Relaxed structures from a DFT study of C on Al's site next to F on O's site in Al2O3 (R-3c)

They can include metastable forms, forms that only their symmetry keeps from distorting, and reference structures, such as a clean host or a free molecule. Many lattices were held, and may come from another functional. Learned potentials proposed many of the starting structures, and made any amorphous part.

A supercell with the defect (31 Al, 1 C, 1 F and 47 O atoms), relaxed in r2SCAN:
80
Lattice="4.7596 8.2438 0 9.5191 0 0 4.7596 -2.7479 -8.6642" pbc="T T T"
Al 9.497 -0.001 -8.375
Al 14.267 0 -8.426
Al 11.919 4.106 -8.364
Al 16.681 4.13 -8.386
O 5.656 -1.392 -7.595
O 10.406 -1.374 -7.568
O 7.837 -0.129 -7.559
O 12.612 -0.104 -7.58
O 10.248 1.474 -7.585
O 15.019 1.467 -7.582
O 8.053 2.748 -7.581
O 12.846 2.707 -7.6
O 10.264 4.026 -7.576
O 15.03 3.978 -7.616
O 12.64 5.625 -7.555
O 17.391 5.642 -7.6
Al 11.881 1.381 -6.75
Al 7.147 1.391 -6.74
Al 14.337 5.4 -6.661
Al 9.493 5.472 -6.746
Al 7.048 -1.364 -6.323
Al 11.902 -1.37 -6.264
Al 14.267 2.718 -6.267
Al 9.523 2.751 -6.339
O 13.525 4.179 -5.551
F 8.716 -1.372 -5.473
O 15.782 5.518 -5.532
O 4.056 -1.489 -5.421
O 6.406 0.119 -5.416
O 11.136 0.076 -5.373
O 13.343 1.342 -5.415
O 8.597 1.373 -5.407
O 11.172 2.621 -5.415
O 6.391 2.661 -5.385
O 8.801 4.239 -5.417
O 11.034 5.514 -5.374
Al 4.76 -0.009 -4.571
Al 12.025 4.118 -4.626
Al 7.067 4.236 -4.618
Al 9.506 0.004 -4.527
Al 7.129 1.412 -4.108
Al 11.9 1.37 -4.11
Al 9.544 5.481 -4.109
O 8.069 0.006 -3.264
O 5.478 1.283 -3.252
O 12.632 2.867 -3.257
O 7.871 5.385 -3.256
O 10.27 6.981 -3.251
O 3.29 -0.016 -3.248
O 10.247 1.212 -3.229
O 7.819 2.906 -3.242
O 10.504 4.139 -3.247
O 5.535 4.308 -3.153
O 12.87 5.437 -3.173
O 14.923 6.788 -3.162
C 14.273 5.497 -2.674
Al 4.728 2.727 -2.363
Al 9.514 2.761 -2.422
Al 7.181 6.849 -2.362
Al 11.897 6.914 -2.365
Al 4.762 -0.001 -1.923
Al 9.505 0.047 -1.861
Al 7.187 4.12 -1.897
Al 11.869 4.077 -1.9
O 1.651 -0.129 -1.084
O 6.392 -0.089 -1.09
O 4.025 1.456 -1.086
O 8.76 1.524 -1.093
O 10.962 2.707 -1.091
O 6.203 2.765 -1.092
O 8.835 4.013 -1.097
O 11.199 5.605 -1.108
O 8.63 6.882 -1.078
O 3.939 3.888 -1.004
O 6.559 5.596 -1.008
O 13.302 7.005 -1.004
Al 4.765 5.49 -0.563
Al 2.393 1.35 -0.248
Al 7.106 1.381 -0.228
Al 9.545 5.506 -0.24

A supercell with the defect (31 Al, 1 C, 1 F and 47 O atoms), relaxed in HSE06:
80
Lattice="4.7596 8.2438 0 9.5191 0 0 4.7596 -2.7479 -8.6642" pbc="T T T"
Al 9.496 0 -8.372
Al 14.266 0 -8.425
Al 11.918 4.106 -8.36
Al 16.682 4.129 -8.383
O 5.656 -1.392 -7.595
O 10.406 -1.374 -7.57
O 7.835 -0.129 -7.559
O 12.611 -0.105 -7.58
O 10.248 1.471 -7.581
O 15.018 1.467 -7.582
O 8.051 2.748 -7.579
O 12.846 2.706 -7.599
O 10.265 4.027 -7.573
O 15.031 3.976 -7.618
O 12.639 5.625 -7.556
O 17.391 5.643 -7.601
Al 11.88 1.38 -6.752
Al 7.146 1.392 -6.742
Al 14.339 5.397 -6.666
Al 9.493 5.472 -6.748
Al 7.046 -1.363 -6.324
Al 11.902 -1.37 -6.263
Al 14.266 2.716 -6.266
Al 9.523 2.751 -6.346
O 13.525 4.179 -5.555
F 8.714 -1.366 -5.473
O 15.784 5.515 -5.537
O 4.057 -1.49 -5.421
O 6.405 0.121 -5.416
O 11.134 0.073 -5.368
O 13.341 1.34 -5.415
O 8.594 1.377 -5.408
O 11.172 2.618 -5.416
O 6.388 2.663 -5.383
O 8.803 4.24 -5.418
O 11.037 5.514 -5.372
Al 4.76 -0.009 -4.572
Al 12.024 4.113 -4.632
Al 7.072 4.238 -4.623
Al 9.501 0.014 -4.531
Al 7.126 1.414 -4.107
Al 11.901 1.367 -4.11
Al 9.546 5.481 -4.109
O 8.07 0.007 -3.264
O 5.477 1.284 -3.252
O 12.632 2.867 -3.259
O 7.871 5.385 -3.258
O 10.272 6.981 -3.251
O 3.289 -0.018 -3.248
O 10.246 1.209 -3.229
O 7.818 2.908 -3.243
O 10.506 4.139 -3.248
O 12.884 5.438 -3.159
O 5.526 4.322 -3.141
O 14.916 6.767 -3.149
C 14.276 5.501 -2.677
Al 4.727 2.729 -2.362
Al 9.514 2.761 -2.422
Al 7.181 6.847 -2.361
Al 11.9 6.914 -2.365
Al 4.762 -0.001 -1.922
Al 9.504 0.048 -1.859
Al 7.186 4.12 -1.896
Al 11.87 4.078 -1.901
O 1.65 -0.13 -1.086
O 6.392 -0.089 -1.091
O 4.024 1.456 -1.087
O 8.76 1.526 -1.093
O 10.961 2.706 -1.093
O 6.203 2.765 -1.093
O 8.836 4.013 -1.098
O 11.2 5.605 -1.109
O 8.63 6.882 -1.078
O 3.938 3.885 -1.003
O 6.564 5.595 -1.005
O 13.301 7.008 -1.002
Al 4.765 5.49 -0.588
Al 2.393 1.35 -0.251
Al 7.104 1.381 -0.23
Al 9.546 5.507 -0.242

A supercell with the defect (31 Al, 1 C, 1 F and 47 O atoms), relaxed in PBEsol:
80
Lattice="4.7596 8.2438 0 9.5191 0 0 4.7596 -2.7479 -8.6642" pbc="T T T"
Al 9.497 -0.003 -8.374
Al 14.266 0 -8.427
Al 11.921 4.108 -8.36
Al 16.678 4.132 -8.383
O 5.655 -1.394 -7.6
O 10.406 -1.375 -7.567
O 7.835 -0.13 -7.559
O 12.611 -0.105 -7.582
O 10.246 1.478 -7.589
O 15.018 1.468 -7.584
O 8.057 2.747 -7.585
O 12.848 2.706 -7.599
O 10.261 4.022 -7.58
O 15.028 3.977 -7.613
O 12.641 5.627 -7.554
O 17.39 5.645 -7.599
Al 11.88 1.38 -6.752
Al 7.147 1.392 -6.743
Al 14.335 5.404 -6.662
Al 9.494 5.47 -6.749
Al 7.046 -1.364 -6.323
Al 11.904 -1.37 -6.262
Al 14.267 2.719 -6.265
Al 9.523 2.75 -6.336
F 8.716 -1.383 -5.469
O 13.529 4.183 -5.545
O 15.777 5.523 -5.525
O 4.058 -1.491 -5.422
O 6.408 0.12 -5.416
O 11.138 0.078 -5.374
O 13.341 1.342 -5.416
O 8.599 1.371 -5.408
O 11.171 2.621 -5.414
O 6.392 2.659 -5.386
O 8.799 4.237 -5.417
O 11.031 5.513 -5.376
Al 4.76 -0.008 -4.573
Al 12.023 4.119 -4.626
Al 7.065 4.235 -4.618
Al 9.507 0 -4.529
Al 7.13 1.409 -4.106
Al 11.901 1.371 -4.108
Al 9.542 5.482 -4.108
O 8.07 0.005 -3.264
O 5.478 1.282 -3.253
O 12.632 2.867 -3.257
O 10.508 4.14 -3.251
O 7.871 5.385 -3.256
O 10.27 6.982 -3.251
O 3.29 -0.017 -3.249
O 10.248 1.208 -3.229
O 7.815 2.909 -3.247
O 5.532 4.318 -3.153
O 12.877 5.435 -3.172
O 14.916 6.777 -3.163
C 14.274 5.498 -2.676
Al 4.729 2.73 -2.365
Al 9.514 2.761 -2.428
Al 7.178 6.849 -2.363
Al 11.9 6.911 -2.366
Al 4.762 -0.001 -1.922
Al 9.504 0.047 -1.859
Al 7.185 4.121 -1.895
Al 11.871 4.079 -1.899
O 1.652 -0.132 -1.085
O 6.391 -0.092 -1.088
O 4.027 1.457 -1.085
O 8.757 1.528 -1.097
O 10.96 2.705 -1.094
O 6.201 2.766 -1.093
O 8.838 4.013 -1.101
O 11.2 5.607 -1.108
O 8.629 6.884 -1.075
O 3.937 3.884 -1.001
O 6.565 5.596 -1.004
O 13.3 7.009 -1
Al 4.765 5.49 -0.56
Al 2.392 1.351 -0.252
Al 7.105 1.381 -0.231
Al 9.545 5.506 -0.243

A supercell with the defect (31 Al, 1 C, 1 F and 47 O atoms), relaxed in RPBE:
80
Lattice="4.7596 8.2438 0 9.5191 0 0 4.7596 -2.7479 -8.6642" pbc="T T T"
Al 9.497 -0.002 -8.373
Al 14.266 0 -8.426
Al 11.921 4.108 -8.359
Al 16.679 4.132 -8.382
O 5.651 -1.395 -7.599
O 10.402 -1.375 -7.567
O 7.837 -0.127 -7.557
O 12.613 -0.101 -7.582
O 10.248 1.475 -7.589
O 15.021 1.465 -7.583
O 8.054 2.746 -7.585
O 12.844 2.706 -7.597
O 10.263 4.025 -7.58
O 15.031 3.981 -7.613
O 12.644 5.622 -7.554
O 17.391 5.641 -7.597
Al 11.879 1.38 -6.751
Al 7.148 1.392 -6.742
Al 14.336 5.403 -6.659
Al 9.494 5.469 -6.747
Al 7.045 -1.365 -6.322
Al 11.903 -1.37 -6.26
Al 9.523 2.75 -6.336
Al 14.267 2.719 -6.263
F 8.715 -1.385 -5.461
O 13.532 4.182 -5.539
O 15.777 5.525 -5.519
O 4.055 -1.487 -5.421
O 6.406 0.116 -5.415
O 11.136 0.075 -5.374
O 13.346 1.342 -5.415
O 8.603 1.372 -5.407
O 11.168 2.626 -5.414
O 6.391 2.662 -5.385
O 8.796 4.232 -5.415
O 11.034 5.512 -5.375
Al 4.761 -0.009 -4.572
Al 12.024 4.12 -4.625
Al 7.064 4.235 -4.618
Al 9.509 0 -4.526
Al 7.131 1.409 -4.106
Al 11.901 1.372 -4.108
Al 9.541 5.481 -4.108
O 8.066 0.006 -3.263
O 5.481 1.286 -3.253
O 12.634 2.864 -3.257
O 10.502 4.139 -3.251
O 7.872 5.388 -3.256
O 10.272 6.977 -3.251
O 3.285 -0.016 -3.249
O 10.25 1.215 -3.229
O 7.82 2.905 -3.247
O 5.532 4.308 -3.167
O 12.869 5.44 -3.187
O 14.925 6.785 -3.177
C 14.273 5.498 -2.68
Al 4.731 2.73 -2.366
Al 9.514 2.761 -2.429
Al 7.176 6.85 -2.365
Al 11.899 6.91 -2.368
Al 4.761 -0.002 -1.922
Al 9.504 0.049 -1.86
Al 7.186 4.12 -1.897
Al 11.869 4.078 -1.901
O 1.65 -0.129 -1.086
O 6.39 -0.088 -1.088
O 4.025 1.454 -1.085
O 8.754 1.525 -1.096
O 10.963 2.704 -1.093
O 6.205 2.766 -1.093
O 8.836 4.017 -1.1
O 11.199 5.603 -1.108
O 8.632 6.883 -1.075
O 3.934 3.888 -1
O 6.561 5.591 -1.004
O 13.306 7.008 -1
Al 4.765 5.49 -0.561
Al 2.393 1.351 -0.252
Al 7.104 1.382 -0.229
Al 9.546 5.506 -0.242
